Relaxed structures: C2/m CuAl(11-2) on F-43m TiPtSn(110)

1 cell of CuAl(11-2) on 2 of TiPtSn(110), with [1-10] along [001]; the film is strained by +2.4% and −2.0% in the plane and +0.1% along its normal. The learned potential PET-MAD placed the film on the substrate, for up to three pairs of terminations. DFT then relaxed up to 6 Å on each side of the interface, with the rest of the substrate held and the rest of the film rigid, and the same atoms of each slab alone.

The interface (25 Al, 25 Cu, 22 Pt, 22 Sn and 22 Ti atoms), relaxed in r2SCAN+rVV10:
116
Lattice="0 6.1785 0 -8.7377 0 0 0 0 50.4" pbc="T T F"
Sn -8.734 2.91 7.598
Sn -4.365 2.91 7.598
Pt -6.55 4.555 7.956
Pt -2.181 4.555 7.956
Ti -8.734 6.031 7.954
Ti -4.365 6.031 7.954
Sn -6.553 0.023 10.029
Sn -2.184 0.023 10.029
Pt -4.37 1.533 9.994
Pt -0.001 1.533 9.994
Ti -6.552 3.078 9.952
Ti -2.183 3.078 9.952
Sn -4.369 3.086 12.165
Sn 0 3.086 12.165
Pt -6.555 4.632 12.172
Pt -2.186 4.632 12.172
Ti -8.736 6.177 12.186
Ti -4.368 6.177 12.186
Sn -6.553 0 14.346
Sn -2.184 0 14.346
Pt -4.369 1.545 14.346
Pt 0 1.545 14.346
Ti -6.553 3.089 14.346
Ti -2.184 3.089 14.346
Ti -4.369 0 16.531
Ti 0 0 16.531
Sn -4.369 3.089 16.531
Sn 0 3.089 16.531
Pt -6.553 4.634 16.531
Pt -2.184 4.634 16.531
Sn -6.553 0 18.715
Sn -2.184 0 18.715
Pt -4.369 1.545 18.715
Pt 0 1.545 18.715
Ti -6.553 3.089 18.715
Ti -2.184 3.089 18.715
Ti -4.369 0 20.9
Ti 0 0 20.9
Sn -4.369 3.089 20.9
Sn 0 3.089 20.9
Pt -6.553 4.634 20.9
Pt -2.184 4.634 20.9
Sn -6.553 0 23.084
Sn -2.184 0 23.084
Pt -4.369 1.545 23.084
Pt 0 1.545 23.084
Ti -6.553 3.089 23.084
Ti -2.184 3.089 23.084
Sn -8.732 3.113 25.232
Sn -4.37 3.095 25.244
Ti -8.732 0.001 25.258
Pt -6.544 4.645 25.288
Pt -2.19 4.637 25.262
Ti -4.374 6.177 25.271
Sn -2.168 0.022 27.431
Pt -8.728 1.535 27.36
Pt -4.382 1.526 27.414
Ti -6.515 3.082 27.412
Ti -2.203 3.091 27.393
Sn -6.573 6.167 27.518
Sn -8.701 3.312 29.274
Sn -4.333 3.094 29.551
Pt -2.192 4.699 29.62
Ti -4.307 0.014 29.667
Ti -0.063 0.129 29.786
Pt -6.525 4.846 29.863
Al -6.561 0.804 31.507
Al -1.804 2.941 31.548
Cu -7.976 2.738 31.555
Cu -4.062 1.599 31.721
Al -5.69 3.439 31.921
Al -2.504 5.762 31.924
Cu -0.357 0.756 32.261
Al -7.891 4.858 32.616
Cu -4.969 5.689 32.713
Cu -3.582 3.677 33.236
Cu -2.298 1.648 33.701
Al -8.425 2.438 33.933
Cu -6.988 0.32 34.249
Al -4.817 1.668 34.154
Al -0.848 6.079 34.486
Cu -3.331 5.664 34.647
Al -5.562 4.364 34.732
Al -1.93 3.565 35.182
Cu -8.093 4.398 35.259
Cu -6.631 2.366 35.737
Cu -5.236 0.356 36.263
Al -2.683 1.136 36.338
Al -7.771 0.384 36.724
Cu -1.191 5.227 36.855
Al -3.77 4.811 37.011
Cu -6.35 4.394 37.167
Al -8.508 3.057 37.296
Al -4.909 2.316 37.685
Cu -2.322 3.082 37.718
Cu -0.9 1.073 38.245
Cu -8.204 5.234 38.774
Al -5.609 6.031 38.848
Al -2.007 5.272 39.254
Cu -4.19 3.94 39.357
Al -6.716 3.567 39.564
Cu -0.572 3.093 39.655
Al -2.741 1.759 39.8
Al -7.853 1.047 40.115
Cu -5.28 1.789 40.214
Cu -3.939 5.93 40.822
Cu -2.453 3.949 41.287
Al -8.636 4.736 41.306
Cu -7.203 2.675 41.845
Al -4.902 3.822 41.881
Cu -3.464 1.839 42.148
Al -0.94 2.39 42.213
Al -1.944 6.125 42.293
Al -5.698 0.679 42.432
Cu -8.229 0.552 42.576
Cu -6.814 4.803 42.92

The strained slab of C2/m CuAl(11-2) alone (25 Al and 25 Cu atoms), relaxed in r2SCAN+rVV10:
50
Lattice="0 6.1785 0 -8.7377 0 0 0 0 25.6" pbc="T T F"
Cu -8.01 2.836 7.057
Al -6.583 0.959 7.309
Al -1.691 3.003 7.373
Al -5.659 3.482 7.382
Cu -4.01 1.544 7.479
Cu -0.402 0.799 7.734
Al -2.52 5.679 7.808
Al -7.896 4.906 8.178
Cu -5.044 5.652 8.318
Cu -3.626 3.659 8.776
Cu -2.303 1.625 9.399
Al -8.372 2.396 9.487
Al -4.825 1.658 9.797
Cu -6.967 0.317 9.914
Al -0.804 6.091 10.073
Cu -3.359 5.656 10.284
Al -5.551 4.345 10.358
Al -1.911 3.586 10.746
Cu -8.079 4.37 10.822
Cu -6.63 2.365 11.385
Cu -5.231 0.355 11.898
Al -2.656 1.14 11.95
Al -7.762 0.381 12.335
Cu -1.182 5.224 12.465
Al -3.76 4.808 12.621
Cu -6.341 4.391 12.778
Al -8.498 3.054 12.906
Al -4.9 2.314 13.295
Cu -2.313 3.08 13.329
Cu -0.89 1.07 13.855
Cu -8.195 5.231 14.384
Al -5.599 6.028 14.458
Al -1.998 5.269 14.865
Cu -4.181 3.937 14.967
Al -6.707 3.565 15.174
Cu -0.562 3.09 15.266
Al -2.731 1.756 15.41
Al -7.843 1.044 15.726
Cu -5.271 1.786 15.824
Cu -3.929 5.927 16.433
Cu -2.444 3.946 16.897
Al -8.627 4.733 16.916
Cu -7.194 2.672 17.456
Al -4.892 3.819 17.491
Cu -3.455 1.836 17.759
Al -0.93 2.387 17.823
Al -1.935 6.123 17.903
Al -5.689 0.676 18.043
Cu -8.219 0.549 18.186
Cu -6.805 4.8 18.53

The interface (25 Al, 25 Cu, 22 Pt, 22 Sn and 22 Ti atoms), relaxed in r2SCAN+rVV10:
116
Lattice="0 6.1785 0 -8.7377 0 0 0 0 48" pbc="T T F"
Sn -8.734 2.91 6.501
Sn -4.365 2.91 6.501
Pt -6.55 4.555 6.859
Pt -2.181 4.555 6.859
Ti -8.734 6.031 6.857
Ti -4.365 6.031 6.857
Sn -6.553 0.023 8.932
Sn -2.184 0.023 8.932
Pt -4.37 1.533 8.897
Pt -0.001 1.533 8.897
Ti -6.552 3.078 8.855
Ti -2.183 3.078 8.855
Sn -4.369 3.086 11.068
Sn 0 3.086 11.068
Pt -6.555 4.632 11.075
Pt -2.186 4.632 11.075
Ti -8.736 6.177 11.089
Ti -4.368 6.177 11.089
Sn -6.553 0 13.249
Sn -2.184 0 13.249
Pt -4.369 1.545 13.249
Pt 0 1.545 13.249
Ti -6.553 3.089 13.249
Ti -2.184 3.089 13.249
Ti -4.369 0 15.434
Ti 0 0 15.434
Sn -4.369 3.089 15.434
Sn 0 3.089 15.434
Pt -6.553 4.634 15.434
Pt -2.184 4.634 15.434
Sn -6.553 0 17.618
Sn -2.184 0 17.618
Pt -4.369 1.545 17.618
Pt 0 1.545 17.618
Ti -6.553 3.089 17.618
Ti -2.184 3.089 17.618
Ti -4.369 0 19.803
Ti 0 0 19.803
Sn -4.369 3.089 19.803
Sn 0 3.089 19.803
Pt -6.553 4.634 19.803
Pt -2.184 4.634 19.803
Sn -6.553 0 21.987
Sn -2.184 0 21.987
Pt -4.369 1.545 21.987
Pt 0 1.545 21.987
Ti -6.553 3.089 21.987
Ti -2.184 3.089 21.987
Sn -8.734 3.118 24.142
Ti -8.732 0.012 24.161
Ti -4.372 0.011 24.164
Sn -4.366 3.11 24.152
Pt -6.549 4.646 24.172
Pt -2.184 4.647 24.173
Sn -6.555 0.01 26.345
Sn -2.188 0.053 26.324
Pt -8.729 1.574 26.298
Pt -4.378 1.564 26.316
Ti -6.543 3.088 26.348
Ti -2.174 3.142 26.347
Ti -8.724 0.057 28.47
Sn -4.197 3.031 28.537
Sn -0.081 3.172 28.475
Pt -6.505 4.587 28.514
Ti -4.434 6.15 28.524
Pt -2.207 4.884 28.625
Al -2.259 1.129 30.09
Al -6.247 2.663 30.362
Cu -8.611 1.734 30.547
Al -6.949 6.167 30.567
Cu -4.59 0.861 30.855
Al -3.196 4.867 31.056
Cu -0.771 5.631 31.116
Cu -1.646 3.034 31.848
Cu -5.583 4.681 31.775
Al -8.045 3.769 31.864
Cu -4.112 2.787 32.275
Cu -2.709 0.743 32.693
Al -0.156 1.326 32.981
Al -5.254 0.746 33.225
Cu -7.41 5.558 33.37
Al -1.328 5.063 33.456
Cu -3.86 4.767 33.701
Al -5.993 3.386 33.852
Al -2.447 2.611 34.26
Cu -8.541 3.414 34.339
Cu -7.102 1.401 34.812
Al -3.102 0.171 35.401
Cu -5.692 5.583 35.368
Al -8.245 5.608 35.788
Cu -1.664 4.272 35.919
Al -4.243 3.856 36.075
Cu -6.824 3.439 36.231
Al -0.243 2.102 36.36
Al -5.383 1.361 36.749
Cu -2.782 2.131 36.779
Cu -1.377 0.12 37.311
Cu -8.678 4.274 37.838
Al -6.092 5.067 37.93
Al -2.465 4.317 38.332
Cu -4.651 2.992 38.391
Al -7.2 2.582 38.599
Cu -1.042 2.166 38.752
Al -3.196 0.816 38.879
Al -8.364 0.102 39.152
Cu -5.728 0.847 39.264
Cu -4.4 4.978 39.904
Cu -2.962 2.991 40.35
Al -0.138 3.765 40.452
Cu -7.616 1.678 40.926
Al -5.469 2.948 40.857
Cu -4.013 0.904 41.201
Al -6.376 5.613 41.23
Al -1.42 1.491 41.301
Al -2.361 5.173 41.296
Cu -0.016 5.801 41.622

The strained slab of C2/m CuAl(11-2) alone (25 Al and 25 Cu atoms), relaxed in r2SCAN+rVV10:
50
Lattice="0 6.1785 0 -8.7377 0 0 0 0 25.6" pbc="T T F"
Al -2.423 1.465 7.142
Cu -8.65 1.898 7.288
Al -6.073 2.542 7.419
Al -7.1 0.097 7.474
Cu -4.66 0.632 7.57
Al -3.162 4.957 7.939
Cu -0.804 5.855 7.93
Al -8.024 3.952 8.441
Cu -5.589 4.7 8.475
Cu -1.577 3.239 8.599
Cu -4.047 2.748 8.892
Cu -2.735 0.764 9.628
Al -0.149 1.404 9.727
Al -5.262 0.753 9.974
Cu -7.417 5.593 10.168
Al -1.3 5.156 10.278
Cu -3.877 4.76 10.463
Al -5.994 3.412 10.554
Al -2.429 2.687 11.017
Cu -8.544 3.45 11.025
Cu -7.095 1.46 11.579
Cu -5.686 5.636 12.124
Al -3.096 0.224 12.158
Al -8.239 5.661 12.545
Cu -1.659 4.325 12.675
Al -4.237 3.909 12.831
Cu -6.818 3.492 12.988
Al -0.237 2.155 13.116
Al -5.377 1.415 13.505
Cu -2.776 2.184 13.536
Cu -1.371 0.173 14.067
Cu -8.672 4.327 14.595
Al -6.086 5.12 14.687
Cu -4.645 3.045 15.147
Al -2.459 4.37 15.088
Al -7.194 2.635 15.356
Cu -1.036 2.219 15.508
Al -3.191 0.869 15.635
Al -8.359 0.155 15.909
Cu -5.722 0.9 16.021
Cu -4.394 5.031 16.661
Cu -2.957 3.044 17.107
Al -0.132 3.818 17.208
Al -5.463 3.001 17.613
Cu -7.61 1.731 17.682
Cu -4.007 0.957 17.957
Al -6.37 5.666 17.987
Al -1.414 1.544 18.057
Al -2.355 5.226 18.053
Cu -0.01 5.854 18.378

The interface (25 Al, 25 Cu, 22 Pt, 22 Sn and 22 Ti atoms), relaxed in r2SCAN+rVV10:
116
Lattice="0 6.1785 0 -8.7377 0 0 0 0 50.4" pbc="T T F"
Sn -8.734 2.91 7.695
Sn -4.365 2.91 7.695
Pt -6.55 4.555 8.054
Pt -2.181 4.555 8.054
Ti -8.734 6.031 8.052
Ti -4.365 6.031 8.052
Ti -6.552 3.078 10.05
Ti -2.183 3.078 10.05
Sn -6.553 0.023 10.127
Sn -2.184 0.023 10.127
Pt -4.37 1.533 10.092
Pt -0.001 1.533 10.092
Sn -4.369 3.086 12.263
Sn 0 3.086 12.263
Pt -6.555 4.632 12.27
Pt -2.186 4.632 12.27
Ti -8.736 6.177 12.284
Ti -4.368 6.177 12.284
Sn -6.553 0 14.444
Sn -2.184 0 14.444
Pt -4.369 1.545 14.444
Pt 0 1.545 14.444
Ti -6.553 3.089 14.444
Ti -2.184 3.089 14.444
Ti -4.369 0 16.628
Ti 0 0 16.628
Sn -4.369 3.089 16.628
Sn 0 3.089 16.628
Pt -6.553 4.634 16.628
Pt -2.184 4.634 16.628
Sn -6.553 0 18.813
Sn -2.184 0 18.813
Pt -4.369 1.545 18.813
Pt 0 1.545 18.813
Ti -6.553 3.089 18.813
Ti -2.184 3.089 18.813
Ti -4.369 0 20.997
Ti 0 0 20.997
Sn -4.369 3.089 20.997
Sn 0 3.089 20.997
Pt -6.553 4.634 20.997
Pt -2.184 4.634 20.997
Sn -6.553 0 23.182
Sn -2.184 0 23.182
Pt -4.369 1.545 23.182
Pt 0 1.545 23.182
Ti -6.553 3.089 23.182
Ti -2.184 3.089 23.182
Sn -4.352 3.122 25.337
Pt -6.55 4.643 25.349
Ti -8.732 0.013 25.364
Ti -4.354 0.015 25.355
Sn -8.733 3.098 25.354
Pt -2.165 4.65 25.372
Sn -6.536 0.08 27.477
Pt -4.327 1.56 27.478
Pt -0.004 1.567 27.547
Ti -6.555 3.134 27.517
Sn -2.159 0.015 27.552
Ti -2.131 3.122 27.564
Sn -4.312 3.162 29.576
Pt -6.607 4.728 29.578
Ti -4.3 0.083 29.709
Sn -8.599 2.978 29.798
Pt -2.082 4.722 29.803
Ti -8.717 6.126 29.771
Cu -6.46 0.674 31.016
Cu -5.195 4.47 31.619
Al -2.401 0.342 31.768
Cu -3.999 2.227 31.923
Al -1.632 3.121 31.909
Cu -8.686 1.238 32.112
Al -6.437 2.6 32.413
Al -7.355 5.223 32.589
Cu -4.882 0.238 32.855
Al -3.561 4.278 33.331
Cu -1.045 5.215 33.256
Cu -8.398 3.197 33.74
Cu -6.998 1.129 34.293
Al -4.349 1.916 34.479
Al -0.779 1.182 34.61
Cu -2.919 6.05 34.851
Al -5.534 5.54 34.998
Cu -8.054 5.181 35.191
Al -1.487 3.866 35.316
Al -6.629 3.079 35.703
Cu -4.014 3.894 35.803
Cu -2.558 1.874 36.289
Cu -1.169 6.054 36.846
Al -7.317 0.641 36.879
Al -3.722 6.078 37.266
Cu -5.879 4.742 37.396
Al -8.458 4.326 37.552
Cu -2.301 3.909 37.709
Al -4.458 2.572 37.838
Al -0.826 1.811 38.207
Cu -6.991 2.596 38.254
Cu -5.584 0.586 38.753
Cu -4.132 4.74 39.329
Al -1.61 5.561 39.414
Cu -0.121 3.463 39.848
Al -6.664 4.777 39.805
Al -2.689 2.968 40.039
Cu -5.246 2.638 40.225
Al -7.362 1.277 40.369
Cu -1.113 1.343 40.783
Al -4.332 0.415 40.913
Cu -8.628 5.436 41.356
Cu -7.178 3.453 41.836
Al -4.35 4.168 42.003
Cu -3.126 2.026 42.307
Al -0.967 3.383 42.326
Al -2.121 5.877 42.322
Al -6.51 5.663 42.62
Cu -8.148 1.372 42.708
Al -5.605 1.91 42.823

The strained slab of C2/m CuAl(11-2) alone (25 Al and 25 Cu atoms), relaxed in r2SCAN+rVV10:
50
Lattice="0 6.1785 0 -8.7377 0 0 0 0 25.6" pbc="T T F"
Cu -6.663 0.409 6.844
Cu -5.344 4.485 7.393
Cu -3.997 2.467 7.848
Al -6.537 2.502 7.992
Al -1.489 3.062 8.075
Al -2.493 0.617 8.178
Cu -8.686 1.125 8.193
Cu -4.966 0.345 8.601
Al -7.307 5.207 8.645
Al -3.562 4.451 9.104
Cu -1.024 5.208 9.157
Cu -8.303 3.194 9.666
Cu -6.91 1.2 10.2
Al -4.328 1.975 10.3
Al -0.716 1.199 10.596
Cu -2.881 6.087 10.795
Al -5.458 5.622 10.885
Cu -8.011 5.216 11.105
Al -1.457 3.889 11.204
Al -6.567 3.13 11.611
Cu -3.983 3.925 11.671
Cu -2.54 1.921 12.215
Cu -1.125 6.099 12.75
Al -7.273 0.687 12.783
Al -3.678 6.123 13.17
Cu -5.836 4.787 13.301
Al -8.414 4.372 13.457
Cu -2.257 3.955 13.613
Al -4.414 2.618 13.742
Al -0.782 1.857 14.111
Cu -6.948 2.642 14.159
Cu -5.541 0.631 14.657
Cu -4.088 4.785 15.233
Al -1.566 5.607 15.318
Al -6.621 4.822 15.71
Cu -0.077 3.509 15.752
Al -2.645 3.014 15.943
Cu -5.202 2.684 16.129
Al -7.319 1.322 16.273
Cu -1.07 1.388 16.687
Al -4.288 0.461 16.817
Cu -8.584 5.482 17.261
Cu -7.134 3.499 17.74
Al -4.307 4.214 17.908
Cu -3.083 2.072 18.212
Al -0.923 3.428 18.23
Al -2.078 5.922 18.226
Al -6.466 5.708 18.525
Cu -8.104 1.418 18.612
Al -5.561 1.956 18.728
